Relaxed point defects in Li6HgSi3Te2S8 (C2)

Each is one defect in a periodic cell, named by the atoms that it adds and removes. Nearby atoms may have rearranged, and its site needn't be the most stable one. Unless it was free, the lattice is the bulk crystal's, which may come from another functional.

Si in place of one S atom (Hg3Li18S23Si10Te6, charge -2), loosely relaxed in r2SCAN:
60
Lattice="6.1062 -8.6246 0.007 6.1062 8.6246 0.007 -0.0931 0 12.4026" pbc="T T T"
Si 6.098 -3.057 0.028
Si 6.076 2.665 0.036
S 10.458 -1.266 0.497
S 4.42 -4.178 0.577
S 4.358 1.637 0.633
Li 2.699 -2.551 1.083
Li 8.807 0.356 1.251
Li 2.602 3.215 1.329
Te 6.736 -7.324 1.89
Te 6.657 -1.381 1.881
Te 6.746 4.324 1.862
Li 4.658 6.082 2.459
Li 4.823 -5.42 2.603
Li 4.438 0.337 2.698
S 2.94 -1.497 3.161
S 9.046 -3.974 3.251
S 9.158 1.677 3.259
Si 7.321 -2.925 3.843
Si 7.485 2.79 3.821
Si 1.378 -0.27 3.915
S 5.724 1.714 4.271
S 5.609 7.288 4.253
S 5.69 -4.097 4.375
Li 9.788 0.009 4.948
Li 3.809 3.101 4.859
Li 3.715 -2.858 4.966
S 7.9 -1.541 5.377
Si 2.417 1.066 5.364
S 8.024 4.106 5.412
Hg 6.023 5.624 6.12
Hg 5.846 -0.076 6.175
Hg 6.656 -6.269 6.251
S 10.224 1.192 7.005
S 4.088 -1.689 7.117
S 4.13 4.128 7.069
Li 8.36 -2.853 7.405
Li 8.511 2.852 7.458
Li 2.308 -0.063 7.64
S 6.443 -4.157 8.115
S 6.444 1.644 8.103
S 6.371 7.309 8.117
Si 10.744 -0.148 8.534
Si 4.743 -3.059 8.621
Si 4.718 2.764 8.605
S 9.072 -1.276 9.118
S 3.025 -4.146 9.159
S 3.059 1.653 9.221
Li 7.417 6.028 9.833
Li 7.408 -5.427 9.877
Li 7.403 0.29 9.856
Te 5.337 -7.21 10.466
Te 5.344 -1.446 10.549
Te 5.377 4.312 10.554
Li 9.375 -2.531 11.142
Li 9.41 3.211 11.194
Li 3.292 0.382 11.251
S 1.58 -1.252 11.754
S 7.714 -4.133 11.884
S 7.687 1.596 11.854
Si 5.976 8.448 12.361

Si in place of one S atom (Hg3Li18S23Si10Te6, charge -1, atomic moments summing to 0.4 μB), loosely relaxed in r2SCAN:
60
Lattice="6.1062 -8.6246 0.007 6.1062 8.6246 0.007 -0.0931 0 12.4026" pbc="T T T"
Si 6.104 -3.077 0.025
Si 6.097 2.644 0.039
S 10.474 -1.28 0.524
S 4.414 -4.186 0.555
S 4.373 1.609 0.614
Li 2.694 -2.58 1.109
Li 8.818 0.354 1.25
Li 2.648 3.214 1.279
Te 6.7 -7.259 1.873
Te 6.705 -1.416 1.888
Te 6.728 4.299 1.881
Li 4.603 6.013 2.483
Li 4.732 -5.405 2.599
Li 4.559 0.266 2.62
S 2.91 -1.43 3.161
S 9.017 -4.102 3.302
S 9.126 1.647 3.275
Si 7.318 -2.987 3.848
Si 1.269 -0.25 3.79
Si 7.445 2.756 3.82
S 5.575 7.277 4.244
S 5.703 1.644 4.291
S 5.632 -4.098 4.371
Li 3.664 -2.853 4.953
Li 9.773 0.011 4.969
Li 3.91 3.092 4.971
Si 2.211 1.163 5.342
S 7.944 -1.613 5.378
S 8.002 4.087 5.4
Hg 6.467 -6.157 6.224
Hg 5.987 -0.121 6.203
Hg 6.069 5.63 6.154
S 10.198 1.221 7.029
S 4.104 -1.642 7.066
S 4.155 4.159 7.096
Li 8.381 -2.852 7.443
Li 8.486 2.878 7.47
Li 2.402 -0.029 7.713
S 6.423 -4.13 8.101
S 6.458 1.64 8.111
S 6.431 7.385 8.071
Si 10.776 -0.121 8.541
Si 4.729 -3.011 8.598
Si 4.746 2.78 8.618
S 3.019 -4.102 9.132
S 9.128 -1.276 9.129
S 3.062 1.689 9.211
Li 7.407 6.053 9.819
Li 7.411 -5.402 9.861
Li 7.438 0.285 9.855
Te 5.367 -7.21 10.489
Te 5.367 -1.447 10.552
Te 5.401 4.304 10.574
Li 9.393 -2.531 11.152
Li 3.297 0.376 11.224
Li 9.401 3.219 11.161
S 1.594 -1.265 11.774
S 7.725 -4.137 11.865
S 7.711 1.587 11.853
Si 5.988 8.418 12.372

Si in place of one Te atom (Hg3Li18S24Si10Te5, charge -2), loosely relaxed in r2SCAN:
60
Lattice="6.1062 -8.6246 0.007 6.1062 8.6246 0.007 -0.0931 0 12.4026" pbc="T T T"
Si 6.118 -3.09 0.015
Si 6.101 2.67 0.034
Si 6.184 8.449 0.252
S 10.516 -1.346 0.525
S 4.404 -4.131 0.587
S 4.362 1.647 0.584
Li 8.968 0.353 1.249
Li 2.741 -2.475 1.268
Li 2.455 3.083 1.322
Si 6.675 -7.261 1.893
Te 6.73 -1.423 1.887
Te 6.719 4.306 1.914
Li 4.848 -5.575 2.51
Li 4.569 0.284 2.545
Li 4.613 6.08 2.541
S 9.03 -4.112 3.303
S 2.955 -1.281 3.335
S 9.079 1.649 3.3
Si 1.258 0.005 3.567
Si 7.355 -2.988 3.837
Si 7.387 2.744 3.847
S 5.635 7.438 4.232
S 5.615 -4.097 4.327
S 5.63 1.612 4.3
Li 3.585 -2.892 4.97
Li 9.8 0.038 4.958
Li 3.611 2.872 4.954
S 1.912 1.183 5.334
S 7.979 -1.639 5.39
S 7.938 4.061 5.427
Hg 5.897 5.687 6.001
Hg 6.158 -5.949 6.115
Hg 6.034 -0.138 6.179
S 4.141 -1.664 7.036
S 10.288 1.243 7.053
S 4.126 4.053 7.052
Li 2.321 0.005 7.417
Li 8.488 -2.861 7.462
Li 8.487 2.87 7.47
S 6.489 -4.132 8.085
S 6.475 1.595 8.113
S 6.466 7.357 8.101
Si 4.765 -3.007 8.584
Si 10.89 -0.095 8.629
Si 4.733 2.719 8.601
S 3.076 -4.119 9.126
S 9.169 -1.215 9.105
S 3.057 1.587 9.142
Li 7.421 -5.482 9.879
Li 7.472 0.298 9.893
Li 7.465 6.071 9.863
Te 5.39 -1.445 10.534
Te 5.409 4.284 10.517
Te 5.422 -7.239 10.59
Li 9.427 -2.512 11.143
Li 9.474 3.209 11.185
Li 3.207 0.347 11.257
S 7.741 -4.132 11.851
S 1.605 -1.34 11.864
S 7.732 1.61 11.88

Si in place of one Te atom (Hg3Li18S24Si10Te5, charge -1, atomic moments summing to 0.4 μB), loosely relaxed in r2SCAN:
60
Lattice="6.1062 -8.6246 0.007 6.1062 8.6246 0.007 -0.0931 0 12.4026" pbc="T T T"
Si 6.114 -3.088 0.01
Si 6.069 2.67 0.035
Si 6.159 8.428 0.177
S 4.402 -4.146 0.562
S 10.494 -1.303 0.567
S 4.327 1.642 0.581
Li 2.738 -2.499 1.254
Li 8.865 0.352 1.261
Li 2.473 3.175 1.311
Si 6.694 -7.321 1.891
Te 6.726 -1.443 1.899
Te 6.716 4.312 1.904
Li 4.856 -5.488 2.501
Li 4.624 0.287 2.539
Li 4.609 6.048 2.547
S 9.03 -4.131 3.315
S 2.95 -1.252 3.301
S 9.113 1.665 3.295
Si 1.22 -0.077 3.664
Si 7.359 -2.999 3.848
Si 7.405 2.754 3.83
S 5.619 -4.107 4.334
S 5.665 1.609 4.292
S 5.615 7.367 4.283
Li 3.623 2.844 4.95
Li 3.61 -2.861 4.955
Li 9.774 0.026 4.968
S 7.976 -1.642 5.39
S 1.878 1.171 5.351
S 7.961 4.089 5.403
Hg 5.993 5.655 6.132
Hg 6.139 -5.929 6.163
Hg 6.046 -0.135 6.2
S 4.141 -1.658 7.029
S 10.277 1.23 7.047
S 4.14 4.076 7.018
Li 2.34 0.007 7.429
Li 8.481 -2.862 7.457
Li 8.494 2.881 7.457
S 6.49 -4.134 8.092
S 6.485 1.621 8.107
S 6.477 7.356 8.108
Si 4.759 -3.007 8.573
Si 10.872 -0.109 8.616
Si 4.741 2.743 8.58
S 3.073 -4.12 9.12
S 9.166 -1.231 9.111
S 3.064 1.615 9.118
Li 7.432 -5.476 9.872
Li 7.471 0.304 9.878
Li 7.475 6.061 9.875
Te 5.401 -1.455 10.523
Te 5.395 4.289 10.523
Te 5.412 -7.234 10.569
Li 9.419 -2.5 11.163
Li 3.265 0.343 11.195
Li 9.436 3.199 11.175
S 7.736 -4.134 11.844
S 1.626 -1.307 11.863
S 7.689 1.599 11.883

Si in place of one Li atom (Hg3Li17S24Si10Te6, charge +3), loosely relaxed in r2SCAN:
60
Lattice="6.1062 -8.6246 0.007 6.1062 8.6246 0.007 -0.0931 0 12.4026" pbc="T T T"
Si 6.2 -3.113 0.019
S 10.434 -1.25 0.59
S 4.391 1.584 0.565
S 4.432 -4.268 0.775
Li 8.803 0.375 1.214
Li 2.879 3.321 1.18
Li 2.614 -2.395 1.313
Te 6.698 4.382 1.807
Te 6.744 -7.103 1.862
Te 6.701 -1.456 1.874
Si 4.92 -5.446 2.532
Li 4.709 0.412 2.576
Li 4.655 6.086 2.581
S 9.363 1.941 3.158
S 9.089 -4.17 3.267
S 2.933 -1.063 3.283
Si 7.421 -3.035 3.721
Si 7.447 3 3.776
Si 1.223 -0.082 3.954
S 5.597 -4.265 4.205
S 6.018 1.55 4.239
S 5.629 7.398 4.355
Li 3.62 -2.739 4.898
Li 3.847 2.792 4.889
Li 9.718 -0.058 4.953
S 7.885 -1.759 5.347
S 1.852 1.306 5.425
S 8.038 4.23 5.376
Hg 6.121 -0.194 6.42
Hg 6.046 5.613 6.353
Hg 6.063 -6.161 6.602
S 4.127 -1.697 7.032
S 10.098 1.129 7.021
S 4.17 4.016 6.955
Li 8.51 -2.967 7.395
Li 8.414 2.891 7.42
Li 2.366 -0.029 7.45
S 6.452 -4.153 8.054
S 6.495 1.593 8.148
S 6.431 7.396 8.133
Si 4.677 -3.084 8.563
Si 10.728 -0.201 8.585
Si 4.732 2.72 8.564
S 2.993 -4.175 9.113
S 9.078 -1.352 9.109
S 3.046 1.605 9.075
Li 7.453 -5.492 9.803
Li 7.398 0.201 9.918
Li 7.464 6.085 9.901
Te 5.299 -7.197 10.464
Te 5.392 4.283 10.494
Te 5.255 -1.585 10.589
Li 3.253 0.445 11.15
Li 9.306 3.152 11.145
Li 9.408 -2.559 11.161
S 7.726 -4.239 11.832
S 1.574 -1.149 11.904
S 7.691 1.56 11.868
Si 5.883 8.429 12.319
Si 5.99 2.65 12.373

Si in place of one Li atom (Hg3Li17S24Si10Te6, charge +2, atomic moments summing to 0.6 μB), loosely relaxed in r2SCAN:
60
Lattice="6.1062 -8.6246 0.007 6.1062 8.6246 0.007 -0.0931 0 12.4026" pbc="T T T"
S 4.404 1.588 0.537
S 4.519 -4.16 0.646
S 10.478 -1.239 0.608
Li 2.869 3.333 1.162
Li 2.662 -2.467 1.293
Li 8.8 0.359 1.263
Te 6.766 -7.094 1.875
Te 6.714 -1.418 1.86
Te 6.752 4.29 1.869
Si 4.759 -5.453 2.484
Li 4.642 0.357 2.542
Li 4.706 6.061 2.569
S 9.08 -4.13 3.25
S 2.903 -1.138 3.29
S 9.118 1.62 3.376
Si 7.394 -3.016 3.719
Si 1.21 -0.101 3.927
Si 7.374 2.795 3.852
S 5.606 -4.265 4.166
S 5.697 1.598 4.296
S 5.611 7.387 4.36
Li 3.598 -2.851 4.882
Li 3.696 2.892 4.934
Li 9.682 -0.117 5.045
S 7.84 -1.746 5.36
S 1.851 1.278 5.416
S 7.986 4.124 5.392
Hg 5.998 -0.138 6.274
Hg 6.074 5.597 6.315
Hg 6.068 -6.105 6.523
S 4.098 -1.714 6.98
S 4.149 4.072 7.005
S 10.139 1.148 7.058
Li 8.486 -2.908 7.421
Li 2.38 -0.016 7.452
Li 8.429 2.894 7.469
S 6.46 -4.139 8.047
S 6.478 1.596 8.107
S 6.47 7.388 8.124
Si 4.701 -3.037 8.549
Si 10.794 -0.179 8.606
Si 4.744 2.737 8.569
S 3.038 -4.144 9.143
S 9.138 -1.321 9.133
S 3.051 1.625 9.082
Li 7.477 -5.45 9.812
Li 7.475 0.272 9.861
Li 7.48 6.084 9.898
Te 5.366 -7.192 10.497
Te 5.355 -1.471 10.485
Te 5.429 4.278 10.514
Li 3.285 0.405 11.133
Li 9.485 -2.521 11.173
Li 9.378 3.186 11.181
S 7.787 -4.148 11.797
S 1.61 -1.193 11.904
S 7.742 1.562 11.865
Si 6.145 -3.02 12.345
Si 6.031 2.638 12.386
Si 5.949 8.435 12.365

Si in place of one Hg atom (Hg2Li18S24Si10Te6, charge +2), loosely relaxed in r2SCAN:
60
Lattice="6.1062 -8.6246 0.007 6.1062 8.6246 0.007 -0.0931 0 12.4026" pbc="T T T"
Si 6.104 -3.193 0.008
Si 6.106 2.625 0.008
Si 6.105 8.382 0.01
S 10.471 -1.283 0.508
S 4.394 1.542 0.518
S 4.337 -4.162 0.567
Li 2.744 3.179 1.212
Li 8.735 0.268 1.309
Li 2.706 -2.433 1.4
Te 6.642 -7.146 1.877
Te 6.664 4.285 1.9
Te 6.553 -1.602 2.015
Li 4.498 -5.543 2.532
Li 4.58 6.059 2.534
Li 4.571 0.367 2.565
S 9.024 -4.213 3.326
S 8.946 1.57 3.338
S 2.837 -1.001 3.572
Si 7.284 2.736 3.827
Si 7.368 -3.119 3.907
Si 1.045 0.011 3.875
S 5.557 1.606 4.343
S 5.499 7.433 4.368
S 5.596 -4.431 4.543
Li 3.537 -2.896 4.956
Li 9.614 0.013 5.006
Li 3.662 2.927 5.043
S 7.903 -1.762 5.445
S 7.916 4.107 5.353
S 1.573 1.528 5.54
Si 6.059 -5.791 6.208
Hg 6.054 -0.11 6.21
Hg 6.058 5.636 6.212
S 10.545 1.528 6.877
S 4.206 -1.765 6.973
S 4.197 4.106 7.064
Li 2.5 0.014 7.412
Li 8.453 2.926 7.372
Li 8.578 -2.894 7.458
S 6.52 -4.431 7.874
S 6.557 1.607 8.075
S 6.616 7.434 8.053
Si 4.748 -3.119 8.511
Si 11.069 0.013 8.542
Si 4.83 2.737 8.589
S 9.277 -0.999 8.845
S 3.093 -4.214 9.09
S 3.168 1.572 9.08
Li 7.614 -5.542 9.882
Li 7.541 0.365 9.852
Li 7.535 6.057 9.884
Te 5.556 -1.602 10.407
Te 5.475 -7.15 10.545
Te 5.449 4.283 10.519
Li 9.408 -2.432 11.016
Li 3.378 0.272 11.108
Li 9.372 3.177 11.202
S 7.776 -4.163 11.847
S 1.645 -1.282 11.908
S 7.723 1.541 11.898

Si in place of one Hg atom (Hg2Li18S24Si10Te6, charge +1, atomic moments summing to 0.5 μB), relaxed in r2SCAN:
60
Lattice="6.1062 -8.6246 0.007 6.1062 8.6246 0.007 -0.0931 0 12.4026" pbc="T T T"
Si 6.132 8.386 0.047
S 4.408 1.572 0.523
S 4.346 -4.1 0.576
S 10.512 -1.296 0.566
Li 2.743 3.211 1.229
Li 8.824 0.336 1.272
Li 2.732 -2.4 1.439
Te 6.651 -7.136 1.895
Te 6.677 -1.471 1.862
Te 6.719 4.291 1.891
Li 4.553 -5.447 2.559
Li 4.631 0.36 2.553
Li 4.673 6.076 2.571
S 9.082 -4.113 3.282
S 8.999 1.606 3.338
S 2.865 -0.962 3.578
Si 7.411 -2.986 3.807
Si 7.32 2.748 3.836
Si 1.065 0.046 3.918
S 5.574 1.639 4.338
S 5.696 -4.201 4.369
S 5.542 7.425 4.393
Li 3.609 -2.879 4.922
Li 9.683 0.059 5.043
Li 3.582 2.933 4.993
S 7.963 -1.669 5.397
S 7.96 4.107 5.368
S 1.465 1.568 5.538
Si 5.782 -5.797 6.09
Hg 6.057 -0.134 6.186
Hg 6.093 5.61 6.257
S 4.157 -1.732 6.97
S 4.185 4.076 7.039
S 10.458 1.296 7.073
Li 8.5 -2.938 7.408
Li 2.378 0.04 7.408
Li 8.485 2.84 7.381
S 6.426 -4.448 7.797
S 6.531 1.581 8.082
S 6.581 7.339 8.14
Si 4.728 -3.138 8.459
Si 10.958 -0.165 8.64
Si 4.805 2.722 8.578
S 9.225 -1.258 9.049
S 3.072 -4.225 9.073
S 3.137 1.573 9.093
Li 7.515 -5.549 9.8
Li 7.538 0.292 9.848
Li 7.559 6.024 9.935
Te 5.506 -1.609 10.365
Te 5.443 4.277 10.517
Te 5.442 -7.231 10.566
Li 9.416 -2.547 11.148
Li 3.386 0.282 11.121
Li 9.416 3.2 11.201
S 7.722 -4.225 11.821
S 1.675 -1.28 11.942
S 7.744 1.564 11.86
Si 6.016 -3.148 12.377
Si 6.034 2.638 12.399

One interstitial Li atom (Hg6Li37S48Si18Te12, charge +1), relaxed in r2SCAN:
121
Lattice="-12.2123 5.7497 -0.0141 6.0131 -2.8749 12.4097 6.1062 14.3743 0.007" pbc="T T T"
Si -0.004 5.52 0.011
Si -6.108 19.895 -0.008
S -7.833 7.355 0.539
S -1.732 10.231 0.535
S -7.836 13.109 0.527
S 4.382 13.097 0.547
S -1.72 4.463 0.551
S -1.735 15.97 0.551
Li -3.403 6.085 1.219
Li -9.523 8.975 1.226
Li 2.706 8.99 1.244
Li -3.379 11.882 1.238
Li 2.701 14.715 1.248
Li -3.397 17.611 1.244
Te -5.499 10.064 1.842
Te 0.605 1.406 1.887
Te -5.504 4.284 1.874
Te 0.614 7.163 1.882
Te 0.589 12.919 1.882
Te -5.505 15.801 1.86
Li -1.464 3.156 2.539
Li -7.596 6.02 2.511
Li -1.435 8.934 2.511
Li -7.594 11.79 2.496
Li 4.623 11.793 2.538
Li -1.475 14.673 2.548
S -3.164 1.613 3.29
S -9.278 4.495 3.301
S 2.937 4.507 3.289
S -3.137 7.384 3.253
S 2.92 10.257 3.295
S -3.178 13.122 3.309
Si -4.822 8.501 3.731
Si 1.242 -0.141 3.83
Si -4.851 2.727 3.802
Si 1.248 5.62 3.826
Si 1.236 11.375 3.822
Si -4.85 14.273 3.803
S 5.588 7.407 4.24
S -0.483 4.484 4.297
S -6.559 7.354 4.28
S -0.502 10.244 4.297
S 5.608 13.108 4.299
S -0.487 16.001 4.312
Li 3.51 2.85 4.891
Li -2.448 5.77 4.927
Li 3.587 8.644 4.945
Li -2.475 11.508 4.971
Li 3.625 14.366 4.955
Li -2.495 17.239 4.954
S -4.194 4.076 5.349
S 1.833 1.197 5.394
S 1.861 6.958 5.38
S -4.304 9.817 5.376
S 1.85 12.708 5.381
S -4.269 15.586 5.383
Hg -0.084 2.731 6.198
Hg -6.156 5.402 6.188
Hg 6.045 5.864 6.202
Hg -0.03 8.509 6.192
Li -6.157 8.623 6.191
Hg 6.037 11.381 6.202
Hg -0.047 14.227 6.196
S -1.97 1.199 7.007
S -8.118 4.076 7.033
S 4.198 4.059 7.021
S -1.931 6.946 6.993
S 4.14 9.834 7.01
S -1.963 12.712 7.019
Li -3.723 2.862 7.437
Li 2.362 5.757 7.43
Li 2.368 11.503 7.439
Li -3.713 14.393 7.437
Li 2.34 0.014 7.459
Li -3.609 8.6 7.504
S 0.396 4.479 8.09
S -5.754 7.351 8.101
S 0.383 10.24 8.099
S 6.483 13.111 8.109
S 0.379 15.998 8.087
S 6.505 7.408 8.166
Si -1.34 5.608 8.557
Si 4.731 8.523 8.587
Si -1.349 11.375 8.573
Si 4.743 14.236 8.573
Si -1.358 17.104 8.589
Si 4.718 2.744 8.664
S 3.037 1.623 9.141
S -3.03 4.493 9.079
S 3.064 7.369 9.087
S 9.164 10.247 9.119
S -3.041 10.263 9.104
S 3.054 13.123 9.094
Li 1.326 3.164 9.876
Li -4.716 6.017 9.866
Li 7.483 6.042 9.892
Li 1.368 8.92 9.859
Li 7.467 11.794 9.869
Li 1.371 14.678 9.852
Te 5.402 -1.463 10.524
Te -0.718 1.4 10.516
Te -0.706 7.161 10.498
Te 5.388 10.053 10.524
Te -0.7 12.918 10.511
Te 5.393 4.307 10.554
Li -2.804 3.225 11.143
Li -2.799 8.979 11.147
Li 3.293 0.326 11.18
Li 3.275 6.123 11.154
Li 9.408 8.972 11.165
Li 3.283 11.866 11.153
S 1.618 4.475 11.847
S -4.485 7.355 11.833
S 7.72 7.357 11.864
S 1.618 10.222 11.85
S 7.716 13.087 11.865
S 1.625 15.973 11.85
Si -0.103 5.526 12.383
Si 6 8.412 12.404
Si -0.099 11.28 12.393
Si 5.998 14.143 12.408

Li in place of one Hg atom (Hg5Li37S48Si18Te12, charge -1), relaxed in r2SCAN:
120
Lattice="-12.2123 5.7497 -0.0141 6.0131 -2.8749 12.4097 6.1062 14.3743 0.007" pbc="T T T"
Si -0.003 5.534 0.007
Si -6.102 14.154 -0.005
Si -6.097 19.906 -0.002
S -7.829 7.352 0.545
S -1.723 10.223 0.548
S -7.825 13.105 0.54
S 4.39 13.099 0.549
S -1.715 4.471 0.562
S -1.721 15.97 0.555
Li -3.4 6.103 1.248
Li -3.396 17.61 1.246
Li -9.519 8.977 1.252
Li 2.694 8.972 1.256
Li -3.404 11.851 1.251
Li 2.721 14.738 1.263
Te 0.608 1.397 1.895
Te -5.501 4.285 1.883
Te 0.617 7.163 1.887
Te -5.497 10.033 1.884
Te 0.607 12.912 1.885
Te -5.497 15.787 1.882
Li -7.576 6.042 2.543
Li -1.454 8.912 2.544
Li -7.572 11.794 2.532
Li 4.646 11.798 2.543
Li -1.458 14.676 2.548
Li -1.425 3.199 2.594
S -3.155 1.631 3.305
S -9.264 4.488 3.285
S 2.948 4.517 3.303
S -3.163 7.372 3.309
S 2.942 10.257 3.302
S -3.159 13.128 3.302
Si -4.838 2.75 3.834
Si 1.228 5.593 3.845
Si -4.85 8.491 3.833
Si 1.257 11.373 3.839
Si -4.845 14.248 3.835
Si 1.286 -0.116 3.876
S -6.596 7.376 4.303
S 5.629 7.365 4.309
S -0.476 10.241 4.314
S 5.637 13.101 4.287
S -0.474 15.996 4.308
S -0.436 4.452 4.371
Li 3.559 2.841 4.957
Li -2.404 5.732 4.956
Li 3.639 8.63 4.956
Li -2.464 11.505 4.959
Li 3.692 14.411 5.008
Li -2.467 17.261 4.955
S 1.77 1.245 5.392
S -4.236 4.094 5.386
S 1.878 6.971 5.37
S -4.244 9.844 5.38
S 1.878 12.721 5.382
S -4.248 15.591 5.385
Li -0.047 2.763 6.201
Hg -6.156 5.606 6.186
Hg -0.047 8.44 6.2
Hg -6.179 11.347 6.191
Hg 6.057 11.409 6.209
Hg -0.019 14.248 6.213
S -1.863 1.243 7.015
S -8.074 4.098 7.015
S 4.13 4.084 7.017
S -1.969 6.969 7.033
S 4.157 9.837 7.016
S -1.944 12.719 7.019
Li 2.323 0.035 7.404
Li -3.651 2.848 7.44
Li 2.305 5.732 7.445
Li -3.735 8.627 7.443
Li 2.377 11.504 7.449
Li -3.732 14.377 7.441
S 0.341 4.449 8.034
S -5.73 7.37 8.09
S 6.489 7.361 8.102
S 0.386 10.234 8.091
S 6.482 13.099 8.133
S 0.4 16.009 8.097
Si 4.729 14.257 8.538
Si 4.739 2.742 8.57
Si -1.323 5.591 8.558
Si 4.748 8.49 8.565
Si -1.343 11.367 8.566
Si -1.346 17.129 8.566
S 3.057 1.627 9.106
S -3.044 4.519 9.1
S 3.063 7.372 9.093
S -3.035 10.258 9.097
S 9.184 10.252 9.109
S 3.065 13.112 9.109
Li 1.331 3.199 9.811
Li 1.383 14.671 9.849
Li 7.468 6.042 9.869
Li -4.736 6.052 9.852
Li 1.358 8.91 9.861
Li 7.48 11.795 9.875
Te 5.407 -1.461 10.527
Te -0.7 1.397 10.512
Te 5.401 4.284 10.519
Te -0.71 7.159 10.518
Te 5.405 10.032 10.516
Te -0.693 12.912 10.515
Li -2.787 3.227 11.137
Li 3.298 6.096 11.148
Li -2.793 8.969 11.148
Li 3.3 0.361 11.161
Li 9.418 8.98 11.161
Li 3.311 11.858 11.152
S 1.617 4.466 11.847
S -4.484 7.354 11.848
S 1.628 15.971 11.846
S 7.731 7.353 11.859
S 1.629 10.224 11.853
S 7.731 13.096 11.871
Si -0.097 5.529 12.399
Si 6.008 8.404 12.407
Si 6.008 14.156 12.406
